Relaxed structures: P21/m PbTi3O7(001) on R-3m Sb2Te3(0001)

2 cells of PbTi3O7(001) on 3 of Sb2Te3(0001), with [010] along [10-10]; the film is strained by −2.5% and −2.6% in the plane and +2.5% along its normal. The learned potential PET-MAD placed the film on the substrate, for up to three pairs of terminations. DFT then relaxed up to 6 Å on each side of the interface, with the rest of the substrate held and the rest of the film rigid, and the same atoms of each slab alone.

The interface (56 O, 8 Pb, 18 Sb, 27 Te and 24 Ti atoms), relaxed in r2SCAN+rVV10:
133
Lattice="0 7.4168 0 -6.4231 -3.7084 0 0 0 64.8" pbc="T T F"
Te -4.277 0 6.739
Te -6.418 3.709 6.739
Te -2.136 3.709 6.739
Sb -4.278 -2.469 8.43
Sb -6.419 1.239 8.43
Sb -2.137 1.239 8.43
Te -6.421 -1.234 10.402
Te -2.139 -1.234 10.402
Te -4.28 2.474 10.402
Sb -4.282 0 12.37
Sb 0 0 12.37
Sb -2.141 3.708 12.37
Te -4.282 -2.472 14.071
Te -2.141 1.236 14.071
Te 0 4.944 14.071
Te -2.141 -1.236 17.1
Te -4.282 2.472 17.1
Te 0 2.472 17.1
Sb -4.282 0 18.801
Sb 0 0 18.801
Sb -2.141 3.708 18.801
Te -4.282 -2.472 20.775
Te -2.141 1.236 20.775
Te 0 4.944 20.775
Sb -2.141 -1.236 22.749
Sb -4.282 2.472 22.749
Sb 0 2.472 22.749
Te -4.282 0 24.45
Te 0 0 24.45
Te -2.141 3.708 24.45
Te -4.282 -2.472 27.479
Te -2.141 1.236 27.479
Te 0 4.944 27.479
Sb -2.141 -1.236 29.18
Sb -4.282 2.472 29.18
Sb 0 2.472 29.18
Te -2.15 3.699 31.136
Te -4.26 0.015 31.168
Te -0.009 0.001 31.185
Sb -2.146 1.191 33.14
Sb -0.011 4.966 33.133
Sb -4.276 -2.46 33.172
Te -4.335 2.484 34.799
Te -2.123 6.178 34.842
Te -6.378 -1.236 34.874
O -3.703 0.588 37.342
O -3.701 4.383 37.344
O -0.867 0.611 37.813
O -0.865 4.36 37.809
Ti -5.369 -3.067 38.054
Ti -5.369 0.624 38.056
O -5.423 2.487 38.434
O -5.471 -1.222 38.475
Ti -2.39 0.627 38.685
Ti -2.389 4.346 38.685
O -2.686 -1.222 39.315
O -2.679 2.487 39.292
O -4.544 0.632 39.83
O -4.544 4.341 39.83
Ti -4.705 -1.222 40.333
Ti -4.7 2.487 40.32
O -1.775 0.634 40.702
O -1.774 4.339 40.701
O -6.275 -1.221 41.083
O -6.278 2.488 41.057
Ti -1.748 2.487 41.23
Ti -1.747 6.195 41.229
O -3.663 -1.222 41.906
O -3.664 2.487 41.898
O -1.438 2.485 43.059
O -1.438 6.193 43.059
Pb -6.173 -3.075 43.331
Pb -6.173 0.633 43.331
Ti -3.284 -1.226 43.854
Ti -3.284 2.482 43.854
O -3.06 0.633 44.181
O -3.06 4.341 44.181
O -5.043 -1.214 44.408
O -5.043 2.495 44.408
O -0.551 0.622 45.538
O -0.551 4.331 45.538
O -2.532 -1.221 45.762
O -2.532 2.488 45.762
Ti -2.312 0.643 46.088
Ti -2.312 4.351 46.088
Pb -5.847 -1.218 46.614
Pb -5.847 2.491 46.614
O -4.156 0.633 46.885
O -4.156 4.342 46.885
O -1.901 0.633 48.055
O -1.901 4.341 48.055
Ti -3.842 0.622 48.688
Ti -3.842 4.33 48.688
O -5.724 -3.094 49.014
O -5.724 0.615 49.014
O -3.779 -1.23 49.143
O -3.779 2.478 49.143
Ti -0.908 0.645 49.703
Ti -0.908 4.354 49.703
O -1.167 2.493 50.209
O -1.167 6.201 50.209
O -2.939 0.625 50.612
O -2.939 4.334 50.612
Ti -3.197 -1.235 51.116
Ti -3.197 2.474 51.116
O -0.325 0.641 51.676
O -0.325 4.349 51.676
O -4.805 -1.209 51.806
O -4.805 2.499 51.806
Ti -0.263 2.501 52.131
Ti -0.263 6.21 52.131
O -2.231 -1.219 52.768
O -2.231 2.49 52.768
O -6.394 -1.212 53.92
O -6.394 2.496 53.92
Pb -4.779 0.642 54.586
Pb -4.779 4.35 54.586
Ti -1.831 2.493 54.668
Ti -1.831 6.201 54.668
O -1.607 0.639 54.972
O -1.607 4.348 54.972
O -3.53 -1.213 55.491
O -3.53 2.495 55.491
O -0.966 2.494 56.448
O -0.966 6.203 56.448
Ti -0.857 0.641 56.837
Ti -0.857 4.349 56.837
O -5.427 -3.07 56.931
O -5.427 0.638 56.931
Pb -3.793 -1.211 57.801
Pb -3.793 2.498 57.801
O -2.166 0.639 58.049
O -2.166 4.348 58.049

The strained slab of P21/m PbTi3O7(001) alone (56 O, 8 Pb and 24 Ti atoms), relaxed in r2SCAN+rVV10:
88
Lattice="0 7.4168 0 -6.4231 -3.7084 0 0 0 34.56" pbc="T T F"
O -3.773 0.642 6.922
O -3.773 4.35 6.922
O -0.891 0.642 7.365
O -0.891 4.35 7.365
Ti -5.401 -3.066 7.684
Ti -5.401 0.642 7.684
O -5.488 -1.212 8.067
O -5.489 2.496 8.067
Ti -2.415 0.642 8.236
Ti -2.415 4.35 8.236
O -2.697 -1.213 8.87
O -2.697 2.496 8.87
O -4.547 0.642 9.435
O -4.547 4.35 9.435
Ti -4.699 -1.212 9.923
Ti -4.699 2.496 9.923
O -1.764 0.642 10.255
O -1.764 4.35 10.255
O -6.268 -1.212 10.677
O -6.268 2.497 10.677
Ti -1.74 2.495 10.803
Ti -1.74 6.204 10.803
O -3.651 -1.213 11.482
O -3.651 2.496 11.482
O -1.435 2.493 12.639
O -1.435 6.201 12.639
Pb -6.17 -3.067 12.91
Pb -6.17 0.642 12.91
Ti -3.281 -1.218 13.434
Ti -3.281 2.491 13.434
O -3.057 0.641 13.76
O -3.057 4.35 13.76
O -5.04 -1.205 13.987
O -5.04 2.503 13.987
O -0.548 0.63 15.118
O -0.548 4.339 15.118
O -2.529 -1.212 15.341
O -2.529 2.496 15.341
Ti -2.309 0.651 15.668
Ti -2.309 4.359 15.668
Pb -5.844 -1.209 16.193
Pb -5.844 2.499 16.193
O -4.153 0.642 16.465
O -4.153 4.35 16.465
O -1.898 0.641 17.635
O -1.898 4.349 17.635
Ti -3.839 0.63 18.267
Ti -3.839 4.339 18.267
O -5.721 -3.085 18.593
O -5.721 0.623 18.593
O -3.776 -1.222 18.722
O -3.776 2.486 18.722
Ti -0.905 0.653 19.283
Ti -0.905 4.362 19.283
O -1.164 2.501 19.788
O -1.164 6.209 19.788
O -2.936 0.634 20.191
O -2.936 4.342 20.191
Ti -3.194 -1.226 20.695
Ti -3.194 2.482 20.695
O -0.322 0.649 21.256
O -0.322 4.357 21.256
O -4.802 -1.201 21.386
O -4.802 2.508 21.386
Ti -0.26 2.509 21.711
Ti -0.26 6.218 21.711
O -2.228 -1.21 22.348
O -2.228 2.498 22.348
O -6.391 -1.204 23.5
O -6.391 2.505 23.5
Pb -4.776 0.65 24.165
Ti -1.828 2.501 24.247
Pb -4.776 4.358 24.165
Ti -1.828 6.21 24.247
O -1.604 0.647 24.552
O -1.604 4.356 24.552
O -3.527 -1.205 25.07
O -3.527 2.504 25.07
O -0.963 2.503 26.027
O -0.963 6.211 26.027
Ti -0.854 0.649 26.416
Ti -0.854 4.357 26.416
O -5.424 -3.062 26.511
O -5.424 0.646 26.511
Pb -3.79 -1.202 27.38
Pb -3.79 2.506 27.38
O -2.163 0.647 27.628
O -2.163 4.356 27.628

The interface (56 O, 8 Pb, 18 Sb, 27 Te and 24 Ti atoms), relaxed in r2SCAN+rVV10:
133
Lattice="0 7.4168 0 -6.4231 -3.7084 0 0 0 64.8" pbc="T T F"
Te -4.277 0 6.502
Te -6.418 3.709 6.502
Te -2.136 3.709 6.502
Sb -4.278 -2.469 8.193
Sb -6.419 1.239 8.193
Sb -2.137 1.239 8.193
Te -6.421 -1.234 10.165
Te -2.139 -1.234 10.165
Te -4.28 2.474 10.165
Sb -4.282 0 12.133
Sb 0 0 12.133
Sb -2.141 3.708 12.133
Te -4.282 -2.472 13.834
Te -2.141 1.236 13.834
Te 0 4.944 13.834
Te -2.141 -1.236 16.863
Te -4.282 2.472 16.863
Te 0 2.472 16.863
Sb -4.282 0 18.564
Sb 0 0 18.564
Sb -2.141 3.708 18.564
Te -4.282 -2.472 20.538
Te -2.141 1.236 20.538
Te 0 4.944 20.538
Sb -2.141 -1.236 22.512
Sb -4.282 2.472 22.512
Sb 0 2.472 22.512
Te -4.282 0 24.213
Te 0 0 24.213
Te -2.141 3.708 24.213
Te -4.282 -2.472 27.242
Te -2.141 1.236 27.242
Te 0 4.944 27.242
Sb -2.141 -1.236 28.943
Sb -4.282 2.472 28.943
Sb 0 2.472 28.943
Te -4.271 0.014 30.916
Te -0.009 -0.002 30.908
Te -2.139 3.708 30.933
Sb -6.399 1.226 32.9
Sb -2.15 1.258 32.9
Sb -4.272 4.927 32.898
Te -6.412 -1.228 34.626
Te -4.273 2.498 34.594
Te -2.146 6.157 34.563
O -1.154 0.024 37.577
O -4.44 1.818 37.66
Pb -0.457 5.033 37.842
Pb -3.702 -0.547 37.872
O -6.015 -0.942 38.713
O -2.822 4.606 38.716
Ti -0.538 1.138 38.798
Ti -3.757 2.983 38.828
O -2.183 1.995 39.202
O -5.391 3.861 39.213
O -3.485 -0.25 40.173
O -0.271 5.318 40.158
O -0.927 0.469 40.653
O -4.127 2.338 40.669
Ti -2.622 1.229 40.978
Ti -5.843 3.089 40.976
Pb -5.713 -0.391 41.091
Pb -2.501 5.161 41.08
O -4.922 -2.725 41.725
O -1.694 2.826 41.723
O -2.834 0.88 42.878
O -6.046 2.733 42.878
Ti -1.847 2.572 43.519
Ti -5.058 4.426 43.519
O -4.111 -1.365 43.846
O -0.899 4.198 43.846
O -0.274 1.591 43.974
O -3.486 3.446 43.974
Ti -3.334 0.043 44.535
Ti -0.122 5.605 44.535
O -1.593 -0.664 45.041
O -4.804 1.191 45.041
O -2.301 1.792 45.444
O -5.513 3.646 45.444
Ti -0.561 1.085 45.948
Ti -3.773 2.939 45.948
O -3.622 -0.465 46.508
O -0.41 5.098 46.508
O -6.203 -1.218 46.638
O -2.991 4.344 46.638
Ti -5.264 0.412 46.963
Ti -2.052 5.975 46.963
O -1.068 0.234 47.597
O -4.279 2.088 47.597
O -5.405 0.133 48.766
O -2.194 5.696 48.766
Pb -4.646 -2.254 49.038
Pb -1.435 3.308 49.038
Ti -1.269 -0.124 49.561
Ti -4.481 1.73 49.561
O -2.991 0.612 49.888
O -6.203 2.466 49.888
O -0.401 1.406 50.115
O -3.612 3.26 50.115
O -4.237 -1.567 51.245
O -1.025 3.996 51.245
O -1.65 -0.772 51.469
O -4.861 1.082 51.469
Ti -3.374 -0.031 51.795
Ti -0.162 5.532 51.795
Pb -6.418 -1.608 52.321
Pb -3.207 3.954 52.321
O -2.444 1.561 52.592
O -5.655 3.415 52.592
O -3.544 -0.348 53.742
O -0.333 5.214 53.742
Ti -2.585 1.315 54.425
Ti -5.797 3.17 54.425
O -4.846 -2.609 54.531
O -1.635 2.954 54.531
O -0.989 0.364 54.969
O -4.201 2.218 54.969
Ti -4.066 -1.257 55.302
Ti -0.854 4.305 55.302
O -5.595 -0.198 55.781
O -2.383 5.365 55.781
O -3.061 0.482 56.364
O -6.273 2.337 56.364
Ti -1.32 -0.211 56.999
Ti -4.532 1.643 56.999
O -4.479 -1.972 57.139
O -1.268 3.59 57.139
Ti -6.035 -0.957 57.524
Ti -2.823 4.605 57.524
O -0.56 1.109 57.883
O -3.771 2.963 57.883
O -5.223 0.448 58.299
O -2.011 6.011 58.299

The strained slab of P21/m PbTi3O7(001) alone (56 O, 8 Pb and 24 Ti atoms), relaxed in r2SCAN+rVV10:
88
Lattice="0 7.4168 0 -6.4231 -3.7084 0 0 0 34.56" pbc="T T F"
O -1.193 0.007 6.95
O -4.403 1.861 6.95
Pb -3.628 -0.498 7.18
Pb -0.419 5.061 7.181
O -6.021 -0.94 8.049
O -2.808 4.622 8.049
Ti -0.534 1.148 8.146
Ti -3.745 3.002 8.146
O -2.179 2.006 8.539
O -5.39 3.861 8.539
O -3.472 -0.235 9.479
O -0.26 5.328 9.478
O -0.915 0.488 9.995
O -4.126 2.342 9.995
Ti -2.619 1.245 10.31
Ti -5.831 3.099 10.31
Pb -5.702 -0.386 10.398
Pb -2.49 5.176 10.397
O -4.906 -2.721 11.054
O -1.694 2.841 11.054
O -2.827 0.89 12.208
O -6.039 2.744 12.208
Ti -1.838 2.583 12.85
Ti -5.05 4.438 12.85
O -4.102 -1.353 13.176
O -0.891 4.21 13.176
O -0.265 1.603 13.305
O -3.477 3.457 13.305
Ti -3.325 0.054 13.865
Ti -0.113 5.617 13.865
O -1.584 -0.652 14.371
O -4.796 1.202 14.371
O -2.292 1.803 14.774
O -5.504 3.658 14.774
Ti -0.552 1.097 15.278
Ti -3.764 2.951 15.278
O -3.613 -0.453 15.838
O -0.401 5.11 15.838
O -6.194 -1.206 15.968
O -2.982 4.356 15.968
Ti -5.255 0.424 16.294
Ti -2.043 5.987 16.294
O -1.059 0.245 16.927
O -4.271 2.1 16.927
O -5.397 0.145 18.097
O -2.185 5.708 18.097
Pb -4.638 -2.243 18.368
Pb -1.426 3.32 18.368
Ti -1.26 -0.112 18.892
Ti -4.472 1.742 18.892
O -2.983 0.624 19.218
O -6.194 2.478 19.218
O -0.392 1.418 19.445
O -3.603 3.272 19.445
O -4.228 -1.555 20.576
O -1.016 4.008 20.576
O -1.641 -0.76 20.799
O -4.853 1.094 20.799
Ti -3.365 -0.019 21.126
Ti -0.153 5.543 21.126
Pb -6.409 -1.597 21.651
Pb -3.198 3.966 21.651
O -2.435 1.573 21.923
O -5.646 3.427 21.923
O -3.536 -0.336 23.073
O -0.324 5.226 23.073
Ti -2.577 1.327 23.755
Ti -5.788 3.181 23.755
O -4.837 -2.597 23.861
O -1.626 2.965 23.861
O -0.98 0.376 24.299
O -4.192 2.23 24.299
Ti -4.057 -1.245 24.633
Ti -0.845 4.317 24.633
O -5.586 -0.186 25.111
O -2.374 5.376 25.111
O -3.052 0.494 25.695
O -6.264 2.348 25.695
Ti -1.311 -0.2 26.329
Ti -4.523 1.655 26.329
O -4.47 -1.96 26.469
O -1.259 3.602 26.469
Ti -6.026 -0.946 26.854
Ti -2.814 4.617 26.854
O -0.551 1.121 27.214
O -3.763 2.975 27.214
O -5.214 0.46 27.629
O -2.002 6.023 27.629
